Relaxed structures from a DFT study of Ag at the Σ5 (001) twist grain boundary in bcc Mo

They can include metastable forms and reference structures, such as a clean host or a free molecule. Learned potentials proposed many of the starting structures, and made any amorphous part.

A periodic cell (AgMo163), relaxed in r2SCAN with the first 32 atoms held:
164
Lattice="9.9636 0 0 0 9.9636 0 -1.9842 1.9842 26.1971" pbc="T T T"
Mo 8.542 0.077 0
Mo 5.398 1.915 0
Mo 3.56 5.059 0
Mo 0.416 6.897 0
Mo 2.547 2.244 0.391
Mo 6.412 4.729 0.389
Mo 7.529 7.226 0.391
Mo 1.431 9.711 0.389
Mo 3.637 0.346 1.726
Mo 0.344 1.646 1.73
Mo 8.619 5.328 1.726
Mo 5.326 6.629 1.73
Mo 7.367 2.426 1.924
Mo 4.48 3.487 1.946
Mo 1.596 4.55 1.923
Mo 2.384 7.408 1.924
Mo 9.462 8.469 1.946
Mo 6.578 9.532 1.923
Mo 4.986 2.981 24.251
Mo 1.066 5.079 24.274
Mo 3.925 5.868 24.273
Mo 0.004 7.963 24.251
Mo 6.049 10.062 24.274
Mo -1.057 10.85 24.273
Mo 1.845 2.138 24.471
Mo -1.837 3.827 24.467
Mo 6.827 7.12 24.471
Mo 3.145 8.81 24.467
Mo 6.228 4.914 25.808
Mo -1.239 6.03 25.807
Mo 1.246 9.896 25.808
Mo 3.743 11.012 25.807
Mo 8.486 0.496 3.415
Mo 5.456 1.499 3.41
Mo 2.483 2.454 3.398
Mo 9.463 3.487 3.406
Mo 6.478 4.523 3.395
Mo 3.505 5.478 3.414
Mo 0.474 6.479 3.41
Mo 7.466 7.435 3.399
Mo 4.481 8.469 3.405
Mo 1.496 9.504 3.392
Mo 3.484 0.491 4.94
Mo 0.489 1.507 4.944
Mo 8.468 5.472 4.948
Mo 5.474 6.488 4.939
Mo 7.465 2.492 4.98
Mo 4.483 3.489 5
Mo 1.496 4.484 4.987
Mo 2.485 7.473 4.995
Mo 9.463 8.469 4.995
Mo 6.476 9.467 4.994
Mo 5.472 1.493 6.545
Mo 2.486 2.495 6.549
Mo 9.462 3.494 6.542
Mo 6.465 4.49 6.539
Mo 0.493 6.48 6.543
Mo 4.482 8.468 6.533
Mo 1.491 9.471 6.531
Mo 8.471 0.497 6.555
Mo 3.484 5.481 6.55
Mo 7.47 7.475 6.551
Mo 0.486 1.506 8.082
Mo 7.469 2.493 8.1
Mo 4.483 3.472 8.147
Mo 1.483 4.49 8.143
Mo 8.452 5.481 8.098
Mo 5.475 6.479 8.087
Mo 2.494 7.475 8.138
Mo 6.48 9.477 8.145
Mo 3.481 10.465 8.092
Mo -0.502 8.465 8.15
Mo 0.463 6.47 9.643
Mo 4.531 8.498 9.625
Mo 1.45 9.487 9.643
Mo 5.464 1.499 9.677
Mo 2.49 2.521 9.711
Mo -0.486 3.484 9.681
Mo 6.449 4.493 9.677
Mo 3.468 5.404 9.683
Mo 7.481 7.518 9.722
Mo 8.446 10.411 9.715
Mo 0.487 1.505 11.136
Mo 5.43 6.476 11.14
Mo 7.559 2.552 11.159
Mo 8.342 5.409 11.178
Ag 2.59 7.55 11.219
Mo 3.36 10.378 11.162
Mo 4.647 3.323 11.382
Mo 1.335 4.681 11.368
Mo -0.264 8.313 11.379
Mo 6.254 9.616 11.388
Mo 2.43 2.75 12.688
Mo 3.529 5.234 12.709
Mo 7.454 7.721 12.666
Mo 8.492 10.198 12.677
Mo -0.408 3.023 13.086
Mo 6.399 4.934 13.094
Mo 1.283 10.001 13.205
Mo 4.824 7.898 13.314
Mo 6.733 2.06 13.479
Mo -0.738 5.9 13.487
Mo 4.203 10.895 13.463
Mo 1.76 7.027 13.601
Mo 4.843 3.117 14.83
Mo 1.161 4.826 14.822
Mo -0.123 8.104 14.825
Mo 6.11 9.82 14.819
Mo 1.939 1.892 15.018
Mo 7.989 3.972 15.035
Mo 6.964 6.874 15.037
Mo 3.005 8.956 14.986
Mo -0.939 11.041 15.019
Mo 4.076 6.039 15.051
Mo 6.945 1.98 16.497
Mo 0.003 2.989 16.514
Mo 3.002 3.968 16.516
Mo 6.006 4.95 16.52
Mo -0.947 5.966 16.51
Mo 1.977 6.96 16.52
Mo 4.988 7.974 16.532
Mo 7.975 8.959 16.509
Mo 1.011 9.933 16.52
Mo 4.029 10.941 16.491
Mo 4.982 2.974 18.046
Mo 1.014 4.965 18.049
Mo 0 7.965 18.045
Mo 5.999 9.949 18.048
Mo 2.004 1.973 18.094
Mo 7.98 3.969 18.101
Mo 3.999 5.968 18.099
Mo 6.987 6.956 18.099
Mo 3.002 8.956 18.089
Mo -0.983 10.952 18.085
Mo 6.978 1.982 19.642
Mo 2.996 3.97 19.65
Mo 2 6.967 19.646
Mo 7.979 8.953 19.648
Mo 3.992 10.948 19.648
Mo 0.007 2.979 19.653
Mo 5.992 4.967 19.658
Mo -0.986 5.969 19.653
Mo 4.989 7.962 19.659
Mo 1.008 9.95 19.659
Mo 4.99 2.979 21.197
Mo 1.005 4.976 21.204
Mo 3.993 5.964 21.214
Mo 0.007 7.962 21.198
Mo 5.987 9.959 21.204
Mo -0.988 10.947 21.209
Mo 1.992 1.984 21.251
Mo 7.99 3.973 21.254
Mo 6.974 6.966 21.253
Mo 3.007 8.955 21.253
Mo 6.978 2.005 22.782
Mo 0.006 2.981 22.79
Mo 2.998 3.955 22.787
Mo 6.022 4.978 22.802
Mo -1.027 5.965 22.8
Mo 1.996 6.986 22.781
Mo 4.987 7.963 22.791
Mo 7.98 8.938 22.786
Mo 1.041 9.96 22.803
Mo 3.954 10.947 22.798

A periodic cell (AgMo163), relaxed in r2SCAN with the first 32 atoms held:
164
Lattice="9.9636 0 0 0 9.9636 0 -1.9842 1.9842 26.1971" pbc="T T T"
Mo 8.542 0.077 0
Mo 5.398 1.915 0
Mo 3.56 5.059 0
Mo 0.416 6.897 0
Mo 2.547 2.244 0.391
Mo 6.412 4.729 0.389
Mo 7.529 7.226 0.391
Mo 1.431 9.711 0.389
Mo 3.637 0.346 1.726
Mo 0.344 1.646 1.73
Mo 8.619 5.328 1.726
Mo 5.326 6.629 1.73
Mo 7.367 2.426 1.924
Mo 4.48 3.487 1.946
Mo 1.596 4.55 1.923
Mo 2.384 7.408 1.924
Mo 9.462 8.469 1.946
Mo 6.578 9.532 1.923
Mo 4.986 2.981 24.251
Mo 1.066 5.079 24.274
Mo 3.925 5.868 24.273
Mo 0.004 7.963 24.251
Mo 6.049 10.062 24.274
Mo -1.057 10.85 24.273
Mo 1.845 2.138 24.471
Mo -1.837 3.827 24.467
Mo 6.827 7.12 24.471
Mo 3.145 8.81 24.467
Mo 6.228 4.914 25.808
Mo -1.239 6.03 25.807
Mo 1.246 9.896 25.808
Mo 3.743 11.012 25.807
Mo 8.489 0.494 3.417
Mo 5.458 1.496 3.409
Mo 2.485 2.451 3.395
Mo 9.465 3.486 3.407
Mo 6.48 4.52 3.394
Mo 3.508 5.475 3.416
Mo 0.477 6.478 3.41
Mo 7.468 7.434 3.397
Mo 4.483 8.468 3.405
Mo 1.5 9.502 3.392
Mo 0.497 1.502 4.938
Mo 8.473 5.466 4.941
Mo 5.481 6.484 4.943
Mo 3.49 0.487 4.955
Mo 7.471 2.486 4.988
Mo 4.487 3.483 4.994
Mo 1.5 4.48 4.994
Mo 2.491 7.469 4.981
Mo 9.471 8.463 5.002
Mo 6.483 9.461 4.988
Mo 5.479 1.488 6.542
Mo 2.496 2.485 6.541
Mo -0.487 3.482 6.544
Mo 6.479 4.477 6.536
Mo 0.5 6.477 6.546
Mo 7.473 7.467 6.547
Mo 4.486 8.463 6.536
Mo 1.496 9.468 6.528
Mo 3.494 5.47 6.556
Mo 8.474 10.453 6.559
Mo 0.5 1.489 8.086
Mo 7.489 2.486 8.104
Mo 4.497 3.475 8.143
Mo 1.497 4.493 8.146
Mo 8.472 5.475 8.094
Mo 5.488 6.464 8.082
Mo 2.496 7.467 8.1
Mo -0.499 8.452 8.147
Mo 6.484 9.464 8.147
Mo 3.484 10.456 8.13
Mo 5.516 1.5 9.643
Mo 1.45 9.434 9.622
Mo 2.51 2.56 9.678
Mo -0.467 3.473 9.682
Mo 6.467 4.483 9.673
Mo 3.49 5.447 9.712
Mo 0.516 6.469 9.681
Mo 7.497 7.517 9.71
Mo 4.533 8.443 9.652
Mo 8.462 10.412 9.724
Mo 0.552 1.492 11.142
Mo 5.495 6.459 11.136
Mo 7.599 2.557 11.174
Mo 8.383 5.411 11.164
Mo 2.619 7.55 11.16
Ag 3.391 10.379 11.223
Mo 4.639 3.291 11.36
Mo 1.34 4.643 11.386
Mo -0.281 8.317 11.384
Mo 6.254 9.613 11.378
Mo 2.452 2.732 12.711
Mo 3.555 5.219 12.694
Mo 7.451 7.728 12.681
Mo 8.492 10.212 12.672
Mo -0.415 3.036 13.094
Mo 6.404 4.933 13.076
Mo 4.7 7.931 13.202
Mo 1.16 10.03 13.318
Mo 6.724 2.066 13.486
Mo -0.742 5.909 13.482
Mo 1.784 7.037 13.461
Mo 4.232 10.907 13.604
Mo 4.826 3.141 14.826
Mo 1.148 4.843 14.824
Mo -0.124 8.11 14.823
Mo 6.114 9.82 14.822
Mo 7.964 3.995 15.036
Mo 4.051 6.074 15.019
Mo 6.926 6.884 15.022
Mo 2.985 8.974 14.988
Mo -0.976 11.054 15.039
Mo 1.913 1.923 15.051
Mo 6.935 1.997 16.506
Mo -0.018 3.014 16.517
Mo 2.986 3.996 16.518
Mo 5.986 4.975 16.521
Mo -0.956 5.984 16.501
Mo 1.958 6.986 16.486
Mo 4.976 7.995 16.517
Mo 7.977 8.967 16.511
Mo 0.999 9.954 16.538
Mo 4.012 10.968 16.523
Mo 4.973 2.998 18.046
Mo 1.005 4.99 18.048
Mo -0.012 7.978 18.045
Mo 5.987 9.963 18.049
Mo 1.991 1.991 18.108
Mo 7.971 3.99 18.102
Mo 3.986 5.986 18.087
Mo 6.974 6.971 18.093
Mo 2.987 8.967 18.09
Mo -0.997 10.967 18.092
Mo 6.971 1.995 19.645
Mo 1.993 6.978 19.639
Mo 7.973 8.965 19.648
Mo 0 2.992 19.654
Mo 2.991 3.984 19.651
Mo 5.984 4.981 19.66
Mo -0.993 5.98 19.652
Mo 4.983 7.974 19.654
Mo 1.002 9.961 19.665
Mo 3.986 10.959 19.655
Mo 4.984 2.989 21.197
Mo 0.999 4.986 21.204
Mo 3.986 5.973 21.21
Mo 6.967 6.973 21.249
Mo 0.001 7.97 21.197
Mo 5.981 9.967 21.206
Mo -0.996 10.955 21.213
Mo 1.985 1.992 21.254
Mo 7.983 3.981 21.255
Mo 3.002 8.962 21.253
Mo 6.975 2.009 22.783
Mo 0.004 2.985 22.791
Mo 2.996 3.96 22.787
Mo 6.02 4.982 22.803
Mo -1.03 5.969 22.801
Mo 1.994 6.99 22.781
Mo 4.985 7.966 22.791
Mo 7.977 8.941 22.787
Mo 1.038 9.963 22.803
Mo 3.951 10.95 22.799

A periodic cell (AgMo163), relaxed in r2SCAN with the first 32 atoms held:
164
Lattice="9.9636 0 0 0 9.9636 0 -1.9842 1.9842 26.1971" pbc="T T T"
Mo 8.542 0.077 0
Mo 5.398 1.915 0
Mo 3.56 5.059 0
Mo 0.416 6.897 0
Mo 2.547 2.244 0.391
Mo 6.412 4.729 0.389
Mo 7.529 7.226 0.391
Mo 1.431 9.711 0.389
Mo 3.637 0.346 1.726
Mo 0.344 1.646 1.73
Mo 8.619 5.328 1.726
Mo 5.326 6.629 1.73
Mo 7.367 2.426 1.924
Mo 4.48 3.487 1.946
Mo 1.596 4.55 1.923
Mo 2.384 7.408 1.924
Mo 9.462 8.469 1.946
Mo 6.578 9.532 1.923
Mo 4.986 2.981 24.251
Mo 1.066 5.079 24.274
Mo 3.925 5.868 24.273
Mo 0.004 7.963 24.251
Mo 6.049 10.062 24.274
Mo -1.057 10.85 24.273
Mo 1.845 2.138 24.471
Mo -1.837 3.827 24.467
Mo 6.827 7.12 24.471
Mo 3.145 8.81 24.467
Mo 6.228 4.914 25.808
Mo -1.239 6.03 25.807
Mo 1.246 9.896 25.808
Mo 3.743 11.012 25.807
Mo 8.487 0.496 3.416
Mo 5.456 1.499 3.41
Mo 2.484 2.454 3.398
Mo 9.464 3.488 3.406
Mo 6.479 4.523 3.394
Mo 3.505 5.479 3.418
Mo 0.474 6.48 3.411
Mo 7.465 7.437 3.398
Mo 4.481 8.469 3.407
Mo 1.497 9.505 3.394
Mo 3.485 0.49 4.943
Mo 0.492 1.508 4.943
Mo 8.467 5.473 4.944
Mo 5.474 6.489 4.943
Mo 7.465 2.491 4.982
Mo 4.481 3.488 5
Mo 1.496 4.485 4.99
Mo 2.484 7.474 4.986
Mo 9.463 8.47 4.999
Mo 6.477 9.466 4.993
Mo 5.474 1.497 6.544
Mo 2.487 2.493 6.545
Mo 9.463 3.491 6.54
Mo 6.468 4.491 6.538
Mo 0.492 6.48 6.547
Mo 7.469 7.475 6.548
Mo 4.483 8.47 6.541
Mo 1.488 9.472 6.537
Mo 8.468 0.498 6.551
Mo 3.485 5.476 6.557
Mo 0.489 1.498 8.097
Mo 7.471 2.498 8.102
Mo 1.489 4.494 8.149
Mo 8.456 5.486 8.1
Mo 5.471 6.48 8.094
Mo 2.49 7.474 8.112
Mo -0.5 8.464 8.149
Mo 3.477 10.465 8.097
Mo 4.478 3.478 8.152
Mo 6.474 9.476 8.153
Mo 5.476 1.505 9.667
Mo 2.482 2.52 9.693
Mo -0.488 3.496 9.67
Mo 6.455 4.493 9.672
Mo 3.476 5.441 9.707
Mo 0.5 6.474 9.679
Mo 7.483 7.519 9.7
Mo 4.503 8.457 9.676
Mo 1.473 9.468 9.665
Mo 8.462 10.434 9.691
Mo 0.47 1.512 11.148
Mo 5.482 6.472 11.147
Mo 3.425 10.364 11.136
Mo 7.552 2.562 11.163
Mo 8.37 5.426 11.174
Mo 2.598 7.538 11.191
Mo 4.617 3.316 11.369
Mo 1.347 4.625 11.376
Mo -0.31 8.288 11.353
Mo 6.282 9.64 11.396
Mo 2.404 2.688 12.684
Mo 3.558 5.203 12.712
Mo 7.439 7.736 12.683
Mo 8.499 10.241 12.68
Mo -0.533 3.179 13.007
Mo 6.407 4.915 13.104
Ag 1.361 9.829 13.1
Mo 4.68 7.932 13.194
Mo 6.705 2.058 13.48
Mo -0.738 5.948 13.507
Mo 1.783 7 13.51
Mo 4.179 10.872 13.511
Mo 4.823 3.114 14.829
Mo 1.164 4.799 14.804
Mo -0.166 8.143 14.847
Mo 6.116 9.819 14.82
Mo 7.97 3.986 15.049
Mo 4.06 6.053 15.034
Mo 6.927 6.877 15.023
Mo 3.01 8.935 15.048
Mo -0.93 11.064 15
Mo 1.903 1.93 15.062
Mo 6.94 1.98 16.489
Mo -0.009 3.006 16.518
Mo 3.002 3.98 16.523
Mo 5.99 4.958 16.523
Mo -0.948 5.986 16.5
Mo 1.969 6.966 16.507
Mo 4.995 7.979 16.525
Mo 7.972 8.967 16.512
Mo 1.002 9.94 16.529
Mo 4.016 10.949 16.504
Mo 4.975 2.982 18.044
Mo 1.011 4.978 18.044
Mo -0.002 7.968 18.048
Mo 5.992 9.956 18.047
Mo 1.999 1.981 18.1
Mo 7.977 3.974 18.103
Mo 3.997 5.974 18.093
Mo 6.985 6.959 18.097
Mo 2.996 8.957 18.1
Mo -0.992 10.957 18.083
Mo 6.975 1.988 19.639
Mo -0.991 5.972 19.65
Mo 1.997 6.971 19.645
Mo 7.978 8.959 19.648
Mo 0.005 2.986 19.655
Mo 2.996 3.977 19.65
Mo 5.989 4.97 19.66
Mo 4.989 7.965 19.656
Mo 1.006 9.954 19.659
Mo 3.992 10.953 19.652
Mo 4.987 2.983 21.196
Mo 1.002 4.979 21.203
Mo 3.989 5.967 21.214
Mo 0.006 7.964 21.197
Mo 5.984 9.962 21.205
Mo -0.991 10.95 21.21
Mo 1.989 1.987 21.253
Mo 7.987 3.976 21.255
Mo 6.972 6.969 21.253
Mo 3.006 8.957 21.255
Mo 6.978 2.006 22.779
Mo 0.005 2.982 22.791
Mo 2.998 3.957 22.787
Mo 6.022 4.98 22.803
Mo -1.027 5.967 22.799
Mo 1.996 6.989 22.782
Mo 4.988 7.966 22.791
Mo 7.979 8.939 22.786
Mo 1.039 9.962 22.802
Mo 3.953 10.948 22.799

A periodic cell (AgMo163), relaxed in r2SCAN with the first 32 atoms held:
164
Lattice="9.9636 0 0 0 9.9636 0 -1.9842 1.9842 26.1971" pbc="T T T"
Mo 8.542 0.077 0
Mo 5.398 1.915 0
Mo 3.56 5.059 0
Mo 0.416 6.897 0
Mo 2.547 2.244 0.391
Mo 6.412 4.729 0.389
Mo 7.529 7.226 0.391
Mo 1.431 9.711 0.389
Mo 3.637 0.346 1.726
Mo 0.344 1.646 1.73
Mo 8.619 5.328 1.726
Mo 5.326 6.629 1.73
Mo 7.367 2.426 1.924
Mo 4.48 3.487 1.946
Mo 1.596 4.55 1.923
Mo 2.384 7.408 1.924
Mo 9.462 8.469 1.946
Mo 6.578 9.532 1.923
Mo 4.986 2.981 24.251
Mo 1.066 5.079 24.274
Mo 3.925 5.868 24.273
Mo 0.004 7.963 24.251
Mo 6.049 10.062 24.274
Mo -1.057 10.85 24.273
Mo 1.845 2.138 24.471
Mo -1.837 3.827 24.467
Mo 6.827 7.12 24.471
Mo 3.145 8.81 24.467
Mo 6.228 4.914 25.808
Mo -1.239 6.03 25.807
Mo 1.246 9.896 25.808
Mo 3.743 11.012 25.807
Mo 8.49 0.491 3.415
Mo 5.457 1.493 3.412
Mo 2.485 2.449 3.398
Mo 9.465 3.484 3.409
Mo 6.48 4.519 3.393
Mo 3.506 5.474 3.418
Mo 0.476 6.476 3.411
Mo 7.466 7.43 3.4
Mo 4.481 8.464 3.406
Mo 1.5 9.498 3.396
Mo 3.489 0.481 4.944
Mo 0.497 1.498 4.944
Mo 8.472 5.463 4.945
Mo 5.477 6.48 4.947
Mo 7.471 2.484 4.981
Mo 4.486 3.48 4.997
Mo 1.501 4.477 4.991
Mo 2.489 7.465 4.99
Mo 9.469 8.46 5
Mo 6.481 9.458 4.991
Mo 5.482 1.485 6.547
Mo 2.496 2.479 6.544
Mo -0.491 3.476 6.543
Mo 6.477 4.479 6.534
Mo 4.488 8.458 6.54
Mo 1.495 9.459 6.542
Mo 8.476 10.445 6.549
Mo 3.492 5.467 6.565
Mo 0.497 6.468 6.55
Mo 7.474 7.464 6.552
Mo 0.502 1.485 8.098
Mo 7.475 2.477 8.101
Mo 4.486 3.466 8.144
Mo 1.501 4.479 8.146
Mo 8.465 5.467 8.101
Mo 5.478 6.459 8.109
Mo 2.499 7.456 8.12
Mo 6.483 9.454 8.144
Mo 3.485 10.446 8.103
Mo -0.487 8.447 8.153
Mo 5.488 1.465 9.668
Mo 2.498 2.504 9.688
Mo -0.475 3.463 9.675
Mo 6.465 4.467 9.671
Mo 3.493 5.41 9.727
Mo 0.503 6.455 9.687
Mo 7.488 7.492 9.694
Mo 4.518 8.441 9.681
Mo 1.481 9.458 9.684
Mo 8.473 10.409 9.686
Mo 0.52 1.496 11.178
Mo 7.576 2.523 11.163
Mo 8.381 5.397 11.168
Mo 5.505 6.489 11.18
Mo 2.602 7.526 11.197
Mo 3.4 10.382 11.181
Mo 4.653 3.256 11.326
Mo 1.328 4.62 11.344
Mo -0.351 8.31 11.375
Mo 6.346 9.599 11.379
Mo 2.431 2.727 12.696
Ag 3.611 5.257 12.723
Mo 7.42 7.694 12.712
Mo 8.548 10.229 12.71
Mo -0.495 3.145 13.023
Mo 6.525 4.759 12.977
Mo 4.474 8.139 13.013
Mo 1.458 9.87 13.089
Mo 6.723 2.035 13.512
Mo -0.736 5.924 13.501
Mo 1.702 7.089 13.508
Mo 4.249 10.939 13.504
Mo 4.832 3.191 14.824
Mo 1.148 4.812 14.815
Mo -0.176 8.16 14.818
Mo 6.143 9.77 14.788
Mo 1.924 1.901 14.997
Mo 6.899 6.873 15.016
Mo -0.928 11.069 15.026
Mo 7.975 3.995 15.053
Mo 4.017 6.107 15.124
Mo 2.978 8.989 15.051
Mo 6.93 1.996 16.485
Mo -0.001 3.017 16.514
Mo 2.986 3.992 16.522
Mo 5.967 4.984 16.519
Mo -0.957 5.994 16.491
Mo 1.967 6.973 16.503
Mo 4.968 7.997 16.517
Mo 7.962 8.973 16.522
Mo 0.998 9.959 16.519
Mo 4.029 10.985 16.485
Mo 4.974 3.006 18.043
Mo -0.014 7.984 18.037
Mo 5.99 9.977 18.039
Mo 1.993 1.998 18.087
Mo 7.969 3.995 18.1
Mo 1.003 4.988 18.051
Mo 3.984 5.993 18.114
Mo 6.972 6.976 18.096
Mo 2.988 8.979 18.105
Mo -0.997 10.975 18.083
Mo 6.97 1.998 19.635
Mo -0.003 2.997 19.649
Mo 2.988 3.988 19.65
Mo -0.995 5.985 19.648
Mo 1.989 6.984 19.644
Mo 7.974 8.97 19.648
Mo 3.985 10.967 19.646
Mo 5.983 4.983 19.66
Mo 4.985 7.983 19.652
Mo 0.999 9.968 19.658
Mo 1.985 1.996 21.25
Mo 4.983 2.992 21.195
Mo 0.997 4.99 21.204
Mo 3.987 5.977 21.22
Mo 0.001 7.975 21.196
Mo 5.978 9.972 21.203
Mo -0.997 10.959 21.208
Mo 7.984 3.984 21.255
Mo 6.967 6.979 21.25
Mo 3 8.966 21.255
Mo 6.974 2.01 22.777
Mo 0.002 2.986 22.788
Mo 2.995 3.96 22.785
Mo 6.018 4.984 22.802
Mo -1.032 5.97 22.797
Mo 1.993 6.992 22.781
Mo 4.986 7.97 22.789
Mo 7.977 8.943 22.783
Mo 1.036 9.966 22.799
Mo 3.951 10.952 22.797

A periodic cell (AgMo163), relaxed in r2SCAN with the first 32 atoms held:
164
Lattice="9.9636 0 0 0 9.9636 0 -1.9842 1.9842 26.1971" pbc="T T T"
Mo 8.542 0.077 0
Mo 5.398 1.915 0
Mo 3.56 5.059 0
Mo 0.416 6.897 0
Mo 2.547 2.244 0.391
Mo 6.412 4.729 0.389
Mo 7.529 7.226 0.391
Mo 1.431 9.711 0.389
Mo 3.637 0.346 1.726
Mo 0.344 1.646 1.73
Mo 8.619 5.328 1.726
Mo 5.326 6.629 1.73
Mo 7.367 2.426 1.924
Mo 4.48 3.487 1.946
Mo 1.596 4.55 1.923
Mo 2.384 7.408 1.924
Mo 9.462 8.469 1.946
Mo 6.578 9.532 1.923
Mo 4.986 2.981 24.251
Mo 1.066 5.079 24.274
Mo 3.925 5.868 24.273
Mo 0.004 7.963 24.251
Mo 6.049 10.062 24.274
Mo -1.057 10.85 24.273
Mo 1.845 2.138 24.471
Mo -1.837 3.827 24.467
Mo 6.827 7.12 24.471
Mo 3.145 8.81 24.467
Mo 6.228 4.914 25.808
Mo -1.239 6.03 25.807
Mo 1.246 9.896 25.808
Mo 3.743 11.012 25.807
Mo 8.486 0.498 3.419
Mo 5.454 1.499 3.411
Mo 2.482 2.456 3.401
Mo 9.462 3.489 3.406
Mo 6.476 4.524 3.395
Mo 3.505 5.479 3.416
Mo 0.473 6.482 3.412
Mo 7.462 7.439 3.397
Mo 4.478 8.472 3.41
Mo 1.497 9.508 3.393
Mo 3.485 0.493 4.949
Mo 0.493 1.51 4.946
Mo 8.466 5.474 4.94
Mo 5.473 6.492 4.945
Mo 7.465 2.495 4.985
Mo 4.48 3.489 4.999
Mo 1.496 4.487 4.989
Mo 2.484 7.478 4.984
Mo 9.463 8.473 4.998
Mo 6.477 9.471 4.993
Mo 5.474 1.5 6.55
Mo 9.463 3.49 6.54
Mo 6.467 4.495 6.539
Mo 0.488 6.483 6.548
Mo 7.466 7.482 6.541
Mo 4.482 8.476 6.548
Mo 1.489 9.476 6.535
Mo 8.469 0.499 6.559
Mo 2.487 2.497 6.558
Mo 3.482 5.484 6.552
Mo 0.495 1.509 8.11
Mo 7.474 2.5 8.108
Mo 4.477 3.485 8.147
Mo 1.492 4.5 8.143
Mo 8.463 5.49 8.095
Mo 5.471 6.483 8.099
Mo 2.49 7.486 8.11
Mo -0.504 8.475 8.147
Mo 3.476 10.474 8.113
Mo 6.465 9.481 8.152
Mo 5.477 1.511 9.685
Mo 2.485 2.553 9.722
Mo -0.486 3.498 9.677
Mo 6.454 4.503 9.671
Mo 3.479 5.46 9.692
Mo 0.49 6.501 9.668
Mo 7.469 7.518 9.682
Mo 4.498 8.471 9.69
Mo 1.462 9.488 9.677
Mo 8.454 10.436 9.698
Mo 0.475 1.477 11.181
Mo 7.562 2.567 11.167
Mo 8.365 5.439 11.166
Mo 5.459 6.47 11.178
Mo 2.578 7.546 11.178
Mo 3.378 10.403 11.198
Mo 4.654 3.343 11.339
Mo 1.325 4.71 11.329
Mo -0.366 8.328 11.376
Mo 6.332 9.619 11.377
Ag 2.372 2.708 12.72
Mo 3.549 5.236 12.697
Mo 7.397 7.699 12.707
Mo 8.524 10.234 12.716
Mo -0.542 3.203 12.982
Mo 6.473 4.822 13.029
Mo 1.508 9.786 13.011
Mo 4.523 8.06 13.087
Mo 6.718 2.041 13.498
Mo -0.74 5.931 13.512
Mo 1.737 6.989 13.5
Mo 4.278 10.838 13.513
Mo 4.838 3.147 14.822
Mo 1.15 4.773 14.822
Mo -0.155 8.151 14.796
Mo 6.161 9.767 14.815
Mo 4.06 6.062 14.997
Mo 6.912 6.857 15.025
Mo -0.916 11.054 15.017
Mo 1.965 1.859 15.121
Mo 7.973 3.968 15.054
Mo 3.008 8.939 15.052
Mo 6.941 1.967 16.488
Mo 0.018 2.979 16.514
Mo 2.999 3.969 16.521
Mo 5.986 4.946 16.519
Mo -0.946 5.966 16.489
Mo 1.956 6.94 16.482
Mo 4.987 7.967 16.513
Mo 7.987 8.953 16.522
Mo 1.016 9.929 16.521
Mo 4.017 10.952 16.508
Mo 4.98 2.975 18.048
Mo 1.01 4.957 18.047
Mo -0.006 7.95 18.036
Mo 5.997 9.944 18.041
Mo 2.002 1.966 18.12
Mo 7.98 3.965 18.1
Mo 3.992 5.961 18.08
Mo 6.982 6.949 18.091
Mo 2.997 8.944 18.105
Mo -0.986 10.946 18.088
Mo 6.977 1.978 19.639
Mo 2.998 3.966 19.649
Mo -0.989 5.965 19.644
Mo 1.997 6.959 19.637
Mo 7.977 8.947 19.647
Mo 0.006 2.976 19.654
Mo 5.991 4.963 19.655
Mo 4.99 7.956 19.651
Mo 1.004 9.94 19.658
Mo 3.994 10.942 19.653
Mo 4.989 2.975 21.197
Mo 1.003 4.973 21.202
Mo 3.99 5.961 21.21
Mo 6.973 6.962 21.249
Mo 0.008 7.956 21.196
Mo 5.985 9.954 21.204
Mo -0.991 10.941 21.21
Mo 1.989 1.98 21.259
Mo 7.988 3.968 21.254
Mo 3.008 8.95 21.255
Mo 6.977 2.003 22.779
Mo 0.005 2.979 22.79
Mo 2.998 3.955 22.786
Mo 6.022 4.977 22.8
Mo -1.028 5.964 22.796
Mo 1.995 6.984 22.779
Mo 4.987 7.961 22.788
Mo 7.979 8.937 22.783
Mo 1.04 9.957 22.801
Mo 3.954 10.945 22.799
